Relaxed surfaces of Ti29N35 (I4/m)

Miller indices refer to the conventional cell with roughly a = 6.7 Å, c = 29.0 Å. A slab's termination, or an adsorbate's site, needn't be the most stable one. Unless it was free, the lattice is the bulk crystal's, which may come from another functional.

A (001) slab (35 N and 29 Ti atoms), relaxed in r2SCAN with the first 27 atoms held:
64
Lattice="6.6475 0 0 0 6.6475 0 0 0 27.2205" pbc="T T F"
N 4.57 0.717 11.519
Ti 2.639 1.4 11.547
N 0.717 2.077 11.519
Ti 5.247 2.639 11.547
N 3.324 3.324 11.544
Ti 1.4 4.009 11.547
N 5.931 4.57 11.519
Ti 4.009 5.247 11.547
N 2.077 5.931 11.519
N 0 0 13.599
Ti 4.723 0.691 13.599
N 2.608 1.238 13.593
Ti 0.691 1.924 13.599
N 5.409 2.608 13.593
N 1.238 4.039 13.593
Ti 5.956 4.723 13.599
N 4.039 5.409 13.593
Ti 1.924 5.956 13.599
N 4.562 0.716 15.663
Ti 2.632 1.399 15.658
N 0.716 2.086 15.663
Ti 5.248 2.632 15.658
N 3.324 3.324 15.657
Ti 1.399 4.015 15.658
N 5.932 4.562 15.663
Ti 4.015 5.248 15.658
N 2.086 5.932 15.663
N 3.324 3.324 7.155
N 4.65 0.662 7.321
N 0.662 1.998 7.321
N 5.985 4.65 7.321
N 1.998 5.985 7.321
Ti 0 0 7.407
Ti 2.681 1.363 7.478
Ti 5.284 2.681 7.478
Ti 1.363 3.966 7.478
Ti 3.966 5.284 7.478
N 0 0 9.314
N 2.647 1.262 9.419
N 5.386 2.647 9.419
N 1.262 4 9.419
N 4 5.386 9.419
Ti 4.649 0.74 9.511
Ti 0.74 1.999 9.511
Ti 5.907 4.649 9.511
Ti 1.999 5.907 9.511
N 0 0 17.697
Ti 4.74 0.671 17.721
Ti 0.671 1.907 17.721
Ti 5.976 4.74 17.721
Ti 1.907 5.976 17.721
N 2.606 1.262 17.767
N 5.385 2.606 17.767
N 1.262 4.041 17.767
N 4.041 5.385 17.767
Ti 2.631 1.351 19.698
Ti 5.297 2.631 19.698
Ti 1.351 4.016 19.698
Ti 4.016 5.297 19.698
N 4.507 0.71 19.76
N 0.71 2.14 19.76
N 5.937 4.507 19.76
N 2.14 5.937 19.76
N 3.324 3.324 19.999
